Relaxed point defects in O5La3YTe (P3m1)

Each is one defect in a periodic cell, named by the atoms that it adds and removes. Nearby atoms may have rearranged, and its site needn't be the most stable one. Unless it was free, the lattice is the bulk crystal's, which may come from another functional.

One O vacancy (La21O34Te7Y7, charge +2), relaxed in r2SCAN:
69
Lattice="-7.9721 -6.904 0 -9.9651 3.452 0 0 0 -13.4768" pbc="T T T"
O -7.987 -6.808 -13.461
O -9.874 -3.483 -13.46
O -6.052 -3.514 -13.459
O -14.031 -3.359 -13.406
O -8.013 -0.12 -13.411
O -3.867 0.024 -13.408
La -7.973 -4.601 -12.173
La -11.917 -4.617 -11.986
La -13.962 -1.186 -11.984
La -6.015 -1.181 -11.985
La -9.931 -1.141 -11.984
La -2.021 -1.126 -11.986
La -7.982 2.349 -11.984
O -5.98 1.15 -11.418
O -11.905 -2.321 -11.347
O -4.03 -2.339 -11.348
O -9.975 1.208 -11.348
O -9.838 -5.682 -11.137
O -7.973 -2.446 -11.133
O -16.071 -2.225 -11.133
O -12.025 -4.644 -9.615
O -13.856 -1.221 -9.601
O -2.105 -1.198 -9.604
O -5.981 -1.071 -9.614
O -9.954 -1.03 -9.602
O -7.899 2.267 -9.614
Y -4.013 -2.362 -9.101
Y -11.896 -2.294 -9.101
Y -10.009 1.202 -9.102
Y -5.979 1.15 -9.13
Y -10.247 -5.918 -8.981
Y -15.664 -2.463 -8.977
Y -7.975 -1.976 -8.978
Te -7.973 -6.844 -7.054
Te -9.912 -3.485 -7.055
Te -6.034 -3.474 -7.053
Te -13.846 -3.498 -6.865
Te -4.078 -0.07 -6.865
Te -11.96 0.001 -6.928
Te -7.987 0.111 -6.866
La -7.972 -4.603 -4.589
La -1.987 -1.162 -4.593
La -13.942 -1.142 -4.594
La -9.975 -1.15 -4.596
La -11.953 -4.613 -4.539
La -5.989 -1.148 -4.539
La -7.964 2.311 -4.541
O -9.958 -5.757 -3.958
O -15.944 -2.294 -3.96
O -7.976 -2.305 -3.961
O -11.958 -2.309 -3.937
O -3.99 -2.296 -3.937
O -9.956 1.151 -3.937
O -5.977 1.151 -3.889
O -7.972 -4.603 -2.165
O -9.98 -1.151 -2.15
O -11.975 -4.594 -2.083
O -1.984 -1.166 -2.147
O -13.942 -1.138 -2.148
O -5.961 -1.141 -2.084
O -7.97 2.282 -2.085
La -9.958 -5.767 -1.521
La -15.934 -2.29 -1.522
La -11.965 -2.273 -1.491
La -7.983 -2.299 -1.522
La -3.955 -2.308 -1.491
La -9.98 1.127 -1.49
La -5.977 1.149 -1.459
O -11.957 -0.001 -0.009

One O vacancy (La21O34Te7Y7, charge +1, atomic moments summing to 0.4 μB), relaxed in r2SCAN:
69
Lattice="-7.9721 -6.904 0 -9.9651 3.452 0 0 0 -13.4768" pbc="T T T"
O -7.981 -6.811 -13.451
O -9.88 -3.487 -13.453
O -6.051 -3.508 -13.452
O -14.004 -3.382 -13.43
O -8.008 -0.084 -13.436
O -3.901 0.01 -13.434
La -7.973 -4.603 -12.068
La -11.931 -4.615 -11.994
La -13.958 -1.182 -11.991
La -6.005 -1.171 -11.992
La -9.936 -1.14 -11.99
La -2.019 -1.131 -11.992
La -7.977 2.336 -11.992
O -5.98 1.15 -11.396
O -11.918 -2.314 -11.347
O -4.017 -2.329 -11.347
O -9.973 1.192 -11.348
O -9.917 -5.726 -11.228
O -7.972 -2.359 -11.225
O -15.993 -2.271 -11.225
O -12.009 -4.629 -9.616
O -13.884 -1.192 -9.605
O -2.064 -1.187 -9.607
O -9.962 -1.07 -9.605
O -5.978 -1.092 -9.615
O -7.923 2.274 -9.615
Y -11.922 -2.298 -9.095
Y -4.002 -2.337 -9.095
Y -5.98 1.15 -9.114
Y -9.991 1.181 -9.096
Y -10.158 -5.865 -9.022
Y -15.753 -2.414 -9.019
Y -7.973 -2.079 -9.019
Te -7.973 -6.865 -6.993
Te -9.929 -3.473 -6.994
Te -6.017 -3.466 -6.995
Te -13.888 -3.48 -6.883
Te -11.958 0.005 -6.919
Te -4.039 -0.041 -6.883
Te -7.982 0.066 -6.883
La -7.972 -4.603 -4.587
La -9.967 -1.155 -4.583
La -1.985 -1.151 -4.581
La -13.953 -1.146 -4.582
La -11.953 -4.606 -4.547
La -5.983 -1.152 -4.547
La -7.969 2.307 -4.549
O -9.967 -5.754 -3.939
O -15.942 -2.304 -3.94
O -11.964 -2.303 -3.924
O -7.97 -2.3 -3.941
O -3.982 -2.295 -3.925
O -9.959 1.146 -3.925
O -5.977 1.15 -3.892
O -7.972 -4.604 -2.166
O -11.97 -4.594 -2.084
O -9.977 -1.16 -2.134
O -1.979 -1.158 -2.132
O -13.952 -1.136 -2.132
O -5.965 -1.147 -2.086
O -7.974 2.286 -2.087
La -9.95 -5.756 -1.496
La -15.949 -2.289 -1.496
La -11.972 -2.276 -1.488
La -7.98 -2.313 -1.497
La -3.956 -2.3 -1.489
La -9.975 1.123 -1.489
La -5.977 1.149 -1.469
O -11.957 0 -0.024

One Te vacancy (La21O35Te6Y7, charge +2), loosely relaxed in r2SCAN:
69
Lattice="-7.9721 -6.904 0 -9.9651 3.452 0 0 0 -13.4768" pbc="T T T"
O -9.966 -3.408 -13.474
O -11.994 -0.021 -13.471
O 0.002 0 -13.451
La -12.013 -4.581 -12.015
La -7.971 -4.618 -12.005
La -9.952 -1.209 -12.017
La -13.908 -1.113 -12.016
La -5.979 -1.15 -11.963
La -1.979 -1.14 -12.007
La -7.985 2.307 -12.009
O -10.002 -5.73 -11.394
O -15.906 -2.281 -11.395
O -9.964 1.107 -11.394
O -7.955 -2.354 -11.29
O -11.957 -2.299 -11.312
O -3.947 -2.262 -11.292
O -6.029 1.166 -11.291
O -7.973 -4.741 -9.578
O -11.974 -4.6 -9.613
O -9.954 -1.169 -9.614
O -13.942 -1.129 -9.612
O -5.98 -1.149 -9.564
O -1.87 -1.082 -9.58
O -8.092 2.372 -9.58
Y -10.03 -5.721 -9.188
Y -15.881 -2.263 -9.189
Y -9.961 1.077 -9.187
Y -11.959 -2.301 -9.083
Y -7.968 -2.305 -9.068
Y -3.989 -2.295 -9.068
Y -5.982 1.148 -9.067
Te -9.924 -3.533 -6.92
Te -6.033 -3.542 -6.918
Te -14.033 -3.435 -6.923
Te -3.882 -0.009 -6.919
Te -11.901 0.074 -6.921
Te -8.017 0.086 -6.915
La -11.943 -4.6 -4.575
La -13.95 -1.157 -4.578
La -9.968 -1.138 -4.574
La -5.979 -1.147 -4.584
La -7.971 -4.556 -4.482
La -2.029 -1.167 -4.488
La -7.939 2.284 -4.484
O -11.954 -2.299 -3.953
O -9.919 -5.77 -3.936
O -15.977 -2.32 -3.935
O -7.975 -2.305 -3.926
O -3.976 -2.299 -3.929
O -9.97 1.199 -3.934
O -5.983 1.162 -3.931
O -5.978 -1.148 -2.174
O -11.929 -4.611 -2.149
O -7.961 -4.586 -2.09
O -13.967 -1.168 -2.149
O -9.971 -1.12 -2.148
O -2.009 -1.15 -2.093
O -7.962 2.292 -2.093
La -9.961 -5.742 -1.46
La -15.927 -2.306 -1.458
La -11.954 -2.301 -1.504
La -7.966 -2.257 -1.462
La -4.021 -2.316 -1.464
La -5.947 1.132 -1.466
La -9.968 1.151 -1.459
O -13.908 -3.47 -0.002
O -5.934 -3.399 -0.002
O -7.946 -0.059 -0.001
O -4.051 0.012 -0.005

One Te vacancy (La21O35Te6Y7, charge +1, atomic moments summing to 0.3 μB), relaxed in r2SCAN:
69
Lattice="-7.9721 -6.904 0 -9.9651 3.452 0 0 0 -13.4768" pbc="T T T"
O -13.925 -3.46 -13.47
O -9.967 -3.425 -13.468
O -11.977 -0.013 -13.467
O -17.935 -3.451 -13.434
La -11.998 -4.59 -12.006
La -7.975 -4.619 -11.999
La -9.953 -1.189 -12.007
La -13.921 -1.118 -12.008
La -5.978 -1.149 -11.979
La -1.976 -1.144 -11.998
La -7.984 2.314 -11.998
O -9.992 -5.74 -11.367
O -15.918 -2.283 -11.369
O -9.96 1.122 -11.366
O -11.957 -2.299 -11.319
O -7.961 -2.339 -11.303
O -3.956 -2.271 -11.303
O -6.015 1.164 -11.302
O -7.974 -4.701 -9.587
O -11.965 -4.606 -9.61
O -9.954 -1.154 -9.612
O -13.951 -1.138 -9.612
O -5.979 -1.15 -9.583
O -1.9 -1.101 -9.585
O -8.056 2.356 -9.585
Y -9.998 -5.736 -9.141
Y -15.913 -2.279 -9.142
Y -11.958 -2.299 -9.086
Y -7.971 -2.299 -9.076
Y -3.989 -2.3 -9.074
Y -9.961 1.117 -9.14
Y -5.977 1.149 -9.073
Te -9.952 -3.508 -6.925
Te -6.005 -3.513 -6.924
Te -14.02 -3.429 -6.923
Te -3.915 -0.011 -6.924
Te -11.925 0.058 -6.923
Te -7.989 0.06 -6.922
La -11.966 -4.601 -4.569
La -9.956 -1.158 -4.566
La -13.942 -1.139 -4.568
La -5.978 -1.149 -4.582
La -7.968 -4.619 -4.539
La -1.976 -1.139 -4.535
La -7.985 2.31 -4.536
O -9.963 -5.75 -3.92
O -15.94 -2.3 -3.921
O -11.954 -2.299 -3.94
O -7.967 -2.323 -3.937
O -3.966 -2.286 -3.939
O -9.966 1.149 -3.915
O -5.997 1.161 -3.939
O -5.978 -1.15 -2.165
O -11.955 -4.604 -2.133
O -7.966 -4.611 -2.106
O -13.952 -1.149 -2.131
O -9.961 -1.147 -2.131
O -1.985 -1.14 -2.102
O -7.98 2.305 -2.104
La -9.97 -5.743 -1.475
La -15.928 -2.297 -1.475
La -11.955 -2.3 -1.494
La -7.959 -2.289 -1.486
La -3.998 -2.296 -1.486
La -9.965 1.14 -1.472
La -5.971 1.138 -1.485
O -5.943 -3.406 -0.002
O -7.948 -0.049 -0.002
O -4.041 0.009 -0.003

One Te vacancy (La21O35Te6Y7, charge -1, atomic moments summing to 0.6 μB), relaxed in r2SCAN:
69
Lattice="-7.9721 -6.904 0 -9.9651 3.452 0 0 0 -13.4768" pbc="T T T"
O -5.977 -3.445 -13.451
O -7.967 -6.901 -13.45
O -9.967 -3.457 -13.436
O -13.96 -3.435 -13.432
O -11.948 -0.006 -13.446
O -3.981 -0.011 -13.441
La -11.956 -4.603 -12.006
La -7.978 -4.585 -12.024
La -13.955 -1.155 -11.995
La -5.967 -1.15 -12.012
La -1.992 -1.155 -12.023
La -9.973 -1.147 -12.002
La -7.962 2.314 -12.021
O -9.955 -5.761 -11.346
O -15.96 -2.296 -11.344
O -11.958 -2.301 -11.334
O -7.97 -2.282 -11.345
O -3.985 -2.304 -11.338
O -5.973 1.149 -11.344
O -9.956 1.165 -11.345
O -11.953 -4.598 -9.627
O -7.971 -4.567 -9.634
O -13.947 -1.152 -9.619
O -2.001 -1.161 -9.626
O -9.971 -1.147 -9.628
O -5.971 -1.15 -9.621
O -7.946 2.308 -9.63
Y -9.913 -5.784 -9.118
Y -16.01 -2.326 -9.114
Y -11.959 -2.299 -9.093
Y -7.984 -2.275 -9.106
Y -3.993 -2.318 -9.094
Y -9.963 1.225 -9.117
Y -5.957 1.155 -9.102
Te -7.975 0.063 -6.951
Te -9.938 -3.498 -6.935
Te -6.021 -3.486 -6.926
Te -14.031 -3.448 -6.92
Te -3.936 0.001 -6.932
Te -11.909 0.054 -6.923
La -7.948 -4.7 -4.566
La -11.946 -4.563 -4.567
La -13.932 -1.13 -4.562
La -9.874 -1.13 -4.536
La -6.05 -1.116 -4.549
La -1.995 -1.118 -4.548
La -8.002 2.237 -4.527
O -9.996 -5.732 -3.897
O -7.969 -2.448 -3.929
O -15.901 -2.303 -3.91
O -11.951 -2.28 -3.912
O -3.995 -2.293 -3.918
O -10.073 1.162 -3.904
O -5.894 1.205 -3.931
O -11.963 -4.595 -2.083
O -7.974 -4.628 -2.088
O -9.993 -1.191 -2.091
O -5.936 -1.172 -2.108
O -13.941 -1.143 -2.108
O -1.992 -1.138 -2.08
O -7.973 2.348 -2.095
La -9.971 -5.75 -1.468
La -15.941 -2.283 -1.478
La -11.967 -2.308 -1.475
La -7.965 -2.281 -1.519
La -3.97 -2.301 -1.486
La -9.934 1.123 -1.501
La -6.016 1.128 -1.519
O -7.963 0.009 -0.009

One La vacancy (La20O35Te7Y7, charge -3), loosely relaxed in r2SCAN:
69
Lattice="-7.9721 -6.904 0 -9.9651 3.452 0 0 0 -13.4768" pbc="T T T"
O -10.186 -3.342 -13.355
O -5.771 -3.308 -13.356
O -11.953 -0.002 -13.423
O -9.945 3.197 -13.362
La -7.974 -4.6 -12.132
La -11.943 -4.574 -12.023
La -9.999 -1.195 -11.995
La -5.962 -1.179 -12.021
La -1.935 -1.162 -11.996
La -13.971 -1.097 -11.997
La -8.003 2.301 -12.021
O -9.939 -5.735 -11.393
O -15.974 -2.287 -11.394
O -7.967 -2.334 -11.386
O -5.978 1.15 -11.393
O -12.006 -2.294 -11.293
O -3.952 -2.263 -11.293
O -9.943 1.104 -11.292
O -7.971 -4.605 -9.667
O -11.961 -4.625 -9.649
O -9.962 -1.192 -9.62
O -13.988 -1.131 -9.624
O -5.992 -1.137 -9.647
O -1.953 -1.126 -9.624
O -7.949 2.311 -9.648
Y -9.93 -5.745 -9.11
Y -15.972 -2.279 -9.111
Y -11.954 -2.32 -9.065
Y -7.981 -2.342 -9.104
Y -4.003 -2.301 -9.065
Y -5.979 1.148 -9.138
Y -9.956 1.16 -9.064
Te -13.968 -3.453 -6.958
Te -9.941 -3.484 -6.952
Te -6.006 -3.478 -6.952
Te -7.969 -0.002 -6.961
Te -3.976 0.013 -6.958
Te -7.951 -6.867 -6.949
Te -11.957 -0.004 -6.949
La -11.921 -4.599 -4.587
La -9.94 -1.209 -4.591
La -5.991 -1.182 -4.589
La -14.009 -1.141 -4.589
La -1.953 -1.105 -4.592
La -7.989 2.323 -4.589
O -11.991 -2.289 -3.944
O -3.959 -2.281 -3.942
O -9.96 1.115 -3.947
O -5.973 1.15 -3.94
O -10.207 -5.884 -3.814
O -15.705 -2.454 -3.814
O -7.96 -2.027 -3.814
O -11.991 -4.561 -2.094
O -10.017 -1.19 -2.1
O -1.933 -1.181 -2.099
O -13.957 -1.087 -2.095
O -5.924 -1.141 -2.095
O -7.987 2.243 -2.098
La -10.01 -5.779 -1.53
La -15.899 -2.339 -1.531
La -11.999 -2.288 -1.491
La -3.952 -2.271 -1.49
La -7.964 -2.249 -1.53
La -9.953 1.105 -1.491
La -5.975 1.148 -1.515
O -7.969 -4.606 -1.355
O -3.933 0.024 -0.052
O -13.998 -3.419 -0.05
O -7.976 -0.06 -0.049

One Y vacancy (La21O35Te7Y6, charge -3), relaxed in r2SCAN:
69
Lattice="-7.9721 -6.904 0 -9.9651 3.452 0 0 0 -13.4768" pbc="T T T"
O -9.881 -3.488 -13.399
O -12.032 -0.058 -13.396
O -7.981 0.092 -13.398
O -15.943 -2.301 -12.105
La -11.908 -4.622 -11.989
La -9.966 -1.151 -11.987
La -2.033 -1.186 -11.99
La -5.988 -1.098 -11.99
La -8.027 -4.551 -11.911
La -13.879 -1.125 -11.91
La -7.985 2.228 -11.911
O -9.961 -5.835 -11.356
O -11.9 -2.368 -11.354
O -4.056 -2.261 -11.353
O -7.945 -2.217 -11.353
O -10.048 1.134 -11.356
O -5.908 1.194 -11.352
O -8.396 -4.335 -9.682
O -13.505 -0.916 -9.681
O -7.991 1.801 -9.682
O -11.927 -4.625 -9.584
O -2.023 -1.164 -9.585
O -9.965 -1.15 -9.589
O -5.972 -1.115 -9.583
Y -9.976 -5.735 -9.066
Y -11.923 -2.306 -9.066
Y -7.986 -2.269 -9.066
Y -3.962 -2.3 -9.065
Y -9.983 1.123 -9.067
Y -5.99 1.13 -9.065
Te -17.92 -3.452 -6.909
Te -5.978 -3.47 -6.913
Te -13.964 -3.435 -6.909
Te -3.979 0.001 -6.868
Te -9.963 -3.426 -6.83
Te -11.936 -0.008 -6.831
Te -8.003 -0.001 -6.828
La -11.95 -4.589 -4.578
La -7.943 -4.625 -4.567
La -13.984 -1.164 -4.57
La -5.991 -1.151 -4.578
La -1.985 -1.162 -4.576
La -7.964 2.337 -4.57
La -9.963 -1.15 -4.488
O -9.93 -5.777 -3.911
O -15.943 -2.301 -3.884
O -11.973 -2.284 -3.876
O -7.979 -2.324 -3.874
O -4.024 -2.323 -3.913
O -9.942 1.156 -3.875
O -5.974 1.193 -3.915
O -11.893 -4.612 -2.16
O -2.034 -1.204 -2.159
O -6.005 -1.093 -2.159
O -7.937 -4.629 -2.055
O -13.991 -1.17 -2.057
O -7.967 2.343 -2.059
O -9.965 -1.151 -2.038
La -9.934 -5.817 -1.479
La -11.992 -2.323 -1.453
La -7.935 -2.322 -1.451
La -4.056 -2.298 -1.481
La -9.963 1.193 -1.453
La -5.938 1.207 -1.481
La -15.943 -2.304 -1.313
O -13.708 -3.563 -0.115
O -6.005 -3.185 -0.11
O -0.214 -0.159 -0.116
O -3.988 -0.002 -0.045

One interstitial O atom (La21O36Te7Y7, charge -2), loosely relaxed in r2SCAN:
71
Lattice="-7.9721 -6.904 0 -9.9651 3.452 0 0 0 -13.4768" pbc="T T T"
O -13.891 -3.478 -13.379
O -9.974 -3.376 -13.376
O -5.98 -3.393 -13.385
O -12.014 -0.044 -13.378
O -7.928 -0.024 -13.394
O -4.035 -0.036 -13.386
La -11.946 -4.597 -12.014
La -7.974 -4.564 -12.022
La -13.956 -1.17 -12.013
La -5.978 -1.153 -11.977
La -2.027 -1.172 -12.022
La -9.983 -1.143 -12.013
La -7.943 2.282 -12.022
O -9.944 -5.766 -11.36
O -15.969 -2.314 -11.356
O -9.967 1.175 -11.355
O -11.961 -2.303 -11.304
O -7.984 -2.296 -11.31
O -3.984 -2.316 -11.308
O -5.971 1.158 -11.31
O -11.94 -4.613 -9.616
O -7.973 -4.592 -9.632
O -13.971 -1.164 -9.615
O -5.979 -1.152 -9.59
O -2.003 -1.154 -9.632
O -9.971 -1.131 -9.615
O -7.965 2.295 -9.631
Y -9.963 -5.765 -9.121
Y -15.958 -2.304 -9.118
Y -11.963 -2.305 -9.088
Y -7.986 -2.291 -9.086
Y -3.995 -2.318 -9.084
Y -5.968 1.149 -9.085
Y -9.962 1.156 -9.118
Te -9.965 3.449 -6.98
Te -9.953 -3.49 -6.943
Te -6.011 -3.452 -6.916
Te -13.991 -3.437 -6.942
Te -11.929 0.027 -6.942
Te -7.96 0.011 -6.917
Te -3.976 -0.032 -6.919
La -12.065 -4.579 -4.587
La -9.932 -1.254 -4.586
La -5.978 -1.151 -4.569
La -13.876 -1.073 -4.586
La -7.973 -4.75 -4.487
La -1.869 -1.075 -4.488
La -8.099 2.368 -4.488
O -10.164 -5.644 -3.967
O -15.753 -2.188 -3.968
O -9.96 0.927 -3.97
O -11.958 -2.303 -3.902
O -7.944 -2.327 -3.904
O -3.979 -2.267 -3.907
O -6.013 1.137 -3.904
O -0.004 0.002 -3.246
O -11.94 -4.597 -2.058
O -13.955 -1.174 -2.061
O -5.979 -1.153 -2.118
O -9.981 -1.138 -2.067
O -7.976 -4.459 -2.007
O -2.117 -1.228 -2.014
O -7.844 2.23 -2.017
La -9.861 -5.814 -1.578
La -16.044 -2.366 -1.577
La -9.965 1.266 -1.577
La -4.05 -2.362 -1.454
La -11.955 -2.301 -1.463
La -7.99 -2.215 -1.453
La -5.897 1.119 -1.452
O -9.964 3.448 -0.058

One interstitial Te atom (La21O35Te8Y7, charge -2), relaxed in r2SCAN:
71
Lattice="-7.9721 -6.904 0 -9.9651 3.452 0 0 0 -13.4768" pbc="T T T"
O -9.939 -3.019 -13.469
O -11.871 -0.014 -13.335
La -8.05 -4.293 -12.532
O -15.794 -2.218 -12.524
O -10.057 -5.72 -12.398
La -5.954 -1.153 -12.004
La -13.855 -1.113 -12.012
La -11.956 -4.542 -11.945
La -9.958 -1.081 -11.95
La -1.927 -1.131 -11.941
La -7.964 2.375 -11.939
O -5.995 1.119 -11.388
O -11.958 -2.266 -11.271
O -7.931 -2.282 -11.348
O -3.963 -2.332 -11.335
O -9.91 1.231 -11.253
Te -7.752 -5.879 -10.123
O -9.864 -3.626 -9.783
O -14.009 -1.248 -9.616
O -5.961 -1.233 -9.585
O -2.154 -1.15 -9.566
O -12.159 -4.795 -9.538
O -9.914 -0.917 -9.53
O -7.701 2.271 -9.494
Y -11.62 -2.441 -9.096
Y -4.028 -2.372 -9.101
Y -8.17 -2.33 -9.143
Y -5.999 0.969 -9.081
Y -9.989 1.316 -9.034
Y -10.251 -5.614 -8.786
Y -15.403 -2.533 -8.55
Te -6.026 -3.513 -6.903
Te -11.974 -0.071 -6.925
Te -7.998 -0.035 -6.883
Te -4.001 -0.126 -6.797
Te -13.631 -3.638 -6.69
Te -9.868 -3.512 -6.684
Te -9.932 3.431 -6.73
La -5.994 -1.183 -4.577
La -1.968 -1.257 -4.529
La -13.934 -1.217 -4.484
La -9.987 -1.165 -4.549
La -7.901 2.25 -4.511
La -11.83 -4.704 -4.399
La -7.93 -4.677 -4.403
O -9.853 -5.899 -3.85
O -11.967 -2.364 -3.857
O -7.991 -2.351 -3.926
O -4.037 -2.393 -3.933
O -15.906 -2.342 -3.885
O -9.909 1.133 -3.923
O -5.886 1.128 -3.888
O -6.017 -1.126 -2.262
O -2.042 -1.303 -2.152
O -9.994 -1.145 -2.219
O -11.801 -4.687 -2.055
O -7.879 2.246 -2.129
O -13.946 -1.209 -2.001
O -7.976 -4.633 -1.879
La -4.098 -2.311 -1.473
La -7.982 -2.166 -1.542
La -9.926 1.122 -1.462
La -9.949 -6.009 -1.372
La -15.905 -2.431 -1.385
La -11.899 -2.355 -1.428
La -5.89 1.118 -1.426
O -4.175 -0.232 -0.175
O -9.972 3.105 -0.209
O -13.61 -3.656 -0.055
O -6.075 -3.047 -0.1
O -8.022 -0.011 -0.041

One interstitial La atom (La22O35Te7Y7, charge +3), loosely relaxed in r2SCAN:
71
Lattice="-7.9721 -6.904 0 -9.9651 3.452 0 0 0 -13.4768" pbc="T T T"
O -9.912 -3.464 -13.455
O -11.963 0.058 -13.462
O -13.997 -3.491 -13.443
O -6.016 -3.54 -13.417
O -3.901 0.015 -13.418
O -8.021 0.073 -13.408
O -7.965 -6.898 -13.317
La -2.16 -1.212 -12.15
La -7.961 -4.432 -12.145
La -7.828 2.193 -12.149
La -11.906 -4.595 -12.006
La -13.985 -1.199 -11.995
La -9.993 -1.101 -12
La -5.985 -1.15 -12.026
O -11.959 -2.293 -11.359
O -7.975 -2.253 -11.369
O -4.033 -2.329 -11.376
O -5.925 1.128 -11.37
O -9.905 -5.649 -11.191
O -15.894 -2.403 -11.163
O -10.09 1.155 -11.173
La -9.961 3.436 -10.112
O -7.766 -4.57 -9.618
O -12.113 -4.537 -9.591
O -9.927 -1.324 -9.587
O -5.982 -1.152 -9.627
O -13.827 -1.033 -9.586
O -2.168 -0.945 -9.645
O -8.052 2.049 -9.633
Y -7.897 -2.379 -9.111
Y -11.964 -2.295 -9.089
Y -3.96 -2.188 -9.113
Y -6.07 1.12 -9.111
Y -10.389 -5.6 -8.891
Y -15.616 -1.98 -8.87
Y -9.85 0.693 -8.873
Te -9.964 3.451 -6.993
Te -13.943 -3.465 -6.91
Te -9.952 -3.424 -6.9
Te -11.982 0.005 -6.911
Te -5.942 -3.355 -6.83
Te -7.909 -0.075 -6.836
Te -4.053 -0.011 -6.845
La -11.946 -4.592 -4.551
La -7.968 -4.601 -4.559
La -1.995 -1.144 -4.559
La -7.979 2.3 -4.555
La -13.944 -1.167 -4.547
La -9.975 -1.138 -4.55
La -5.972 -1.147 -4.471
O -9.955 -5.75 -3.927
O -15.948 -2.309 -3.928
O -11.952 -2.298 -3.901
O -7.982 -2.304 -3.891
O -3.97 -2.313 -3.89
O -9.974 1.164 -3.924
O -5.976 1.169 -3.89
O -11.945 -4.59 -2.092
O -7.967 -4.603 -2.106
O -13.949 -1.17 -2.091
O -9.975 -1.141 -2.095
O -1.996 -1.141 -2.104
O -7.977 2.296 -2.102
O -5.976 -1.152 -2.032
La -9.959 -5.746 -1.499
La -15.945 -2.311 -1.496
La -11.952 -2.297 -1.482
La -7.997 -2.298 -1.499
La -3.971 -2.332 -1.498
La -9.976 1.156 -1.496
La -5.959 1.173 -1.5

One interstitial La atom (La22O35Te7Y7, charge +2, atomic moments summing to 0.8 μB), relaxed in r2SCAN:
71
Lattice="-7.9721 -6.904 0 -9.9651 3.452 0 0 0 -13.4768" pbc="T T T"
O -13.962 -3.474 -13.461
O -9.913 -3.429 -13.456
O -11.983 0.041 -13.468
O -6.032 -3.519 -13.43
O -8.015 0.038 -13.439
O -3.923 -0.01 -13.441
O -7.973 -6.894 -13.293
La -7.967 -4.39 -12.136
La -2.189 -1.22 -12.133
La -7.824 2.175 -12.128
La -11.9 -4.593 -11.983
La -13.984 -1.208 -11.987
La -5.985 -1.152 -12.02
La -10.003 -1.099 -11.994
O -4.056 -2.349 -11.378
O -7.984 -2.222 -11.364
O -5.894 1.113 -11.373
O -11.96 -2.294 -11.342
O -9.921 -5.643 -11.235
O -15.878 -2.378 -11.172
O -10.091 1.123 -11.196
La -9.941 3.438 -10.29
O -2.193 -0.989 -9.669
O -12.083 -4.548 -9.587
O -7.776 -4.515 -9.633
O -9.935 -1.31 -9.572
O -5.978 -1.153 -9.62
O -13.837 -1.049 -9.576
O -8.017 2.002 -9.637
Y -7.905 -2.359 -9.097
Y -11.962 -2.311 -9.075
Y -3.963 -2.206 -9.109
Y -6.044 1.115 -9.109
Y -10.288 -5.644 -8.907
Y -15.665 -1.985 -8.874
Y -9.842 0.737 -8.884
Te -9.955 3.44 -7.034
Te -13.938 -3.471 -6.891
Te -9.955 -3.414 -6.875
Te -11.99 0.008 -6.894
Te -5.95 -3.349 -6.825
Te -7.893 -0.067 -6.823
Te -4.065 -0.008 -6.84
La -7.973 -4.608 -4.555
La -1.984 -1.141 -4.559
La -7.977 2.306 -4.55
La -11.948 -4.592 -4.541
La -13.951 -1.163 -4.54
La -9.976 -1.142 -4.545
La -5.972 -1.141 -4.48
O -9.956 -5.754 -3.915
O -15.954 -2.307 -3.915
O -11.962 -2.297 -3.891
O -7.981 -2.306 -3.89
O -3.965 -2.306 -3.891
O -9.965 1.165 -3.915
O -5.98 1.173 -3.88
O -11.939 -4.595 -2.088
O -7.975 -4.605 -2.093
O -13.963 -1.164 -2.093
O -9.984 -1.135 -2.1
O -5.976 -1.148 -2.051
O -1.988 -1.141 -2.094
O -7.981 2.303 -2.084
La -9.962 -5.751 -1.482
La -15.95 -2.303 -1.478
La -11.963 -2.297 -1.465
La -7.999 -2.282 -1.501
La -3.977 -2.326 -1.498
La -9.971 1.153 -1.483
La -5.957 1.175 -1.483

One interstitial Y atom (La21O35Te7Y8, charge +3), loosely relaxed in r2SCAN:
71
Lattice="-7.9721 -6.904 0 -9.9651 3.452 0 0 0 -13.4768" pbc="T T T"
O -13.972 -3.47 -13.414
O -5.996 -3.516 -13.412
O -9.939 -3.448 -13.416
O -11.964 0.025 -13.418
O -3.923 0.017 -13.415
O -8.019 0.05 -13.413
O -9.96 3.451 -13.412
La -7.97 -4.461 -12.138
La -2.119 -1.214 -12.138
La -7.855 2.228 -12.137
La -11.911 -4.609 -12.006
La -13.988 -1.189 -12.003
La -9.983 -1.103 -12.005
La -5.979 -1.15 -11.991
O -11.959 -2.298 -11.355
O -7.973 -2.282 -11.334
O -4.003 -2.312 -11.337
O -5.96 1.145 -11.335
O -9.863 -5.779 -11.208
O -16.026 -2.372 -11.195
O -9.992 1.256 -11.199
Y -0.001 -0.001 -10.086
O -7.935 -4.688 -9.59
O -12.07 -4.55 -9.602
O -9.947 -1.274 -9.6
O -13.855 -1.074 -9.6
O -5.98 -1.147 -9.615
O -1.952 -1.058 -9.604
O -8.073 2.294 -9.595
Y -7.92 -2.386 -9.099
Y -11.962 -2.297 -9.101
Y -3.936 -2.208 -9.1
Y -6.076 1.149 -9.1
Y -10.305 -5.575 -8.899
Y -15.63 -2.083 -8.891
Y -9.931 0.766 -8.896
Te -0.006 -0.001 -6.995
Te -13.909 -3.476 -6.896
Te -9.962 -3.406 -6.896
Te -5.961 -3.385 -6.881
Te -11.986 -0.016 -6.902
Te -7.92 -0.047 -6.882
Te -4.046 -0.01 -6.884
La -7.969 -4.601 -4.571
La -1.993 -1.146 -4.571
La -7.972 2.299 -4.57
La -11.942 -4.595 -4.543
La -13.953 -1.164 -4.543
La -9.977 -1.138 -4.545
La -5.977 -1.15 -4.513
O -9.95 -5.758 -3.927
O -15.956 -2.31 -3.928
O -11.957 -2.299 -3.898
O -7.98 -2.298 -3.906
O -3.979 -2.308 -3.905
O -9.966 1.168 -3.927
O -5.97 1.159 -3.904
O -11.945 -4.595 -2.091
O -7.972 -4.589 -2.106
O -13.954 -1.164 -2.093
O -5.977 -1.151 -2.066
O -2.004 -1.154 -2.106
O -9.976 -1.141 -2.096
O -7.96 2.295 -2.107
La -9.954 -5.761 -1.5
La -15.957 -2.308 -1.499
La -11.957 -2.298 -1.473
La -7.99 -2.286 -1.502
La -3.987 -2.325 -1.5
La -9.962 1.166 -1.499
La -5.956 1.16 -1.5
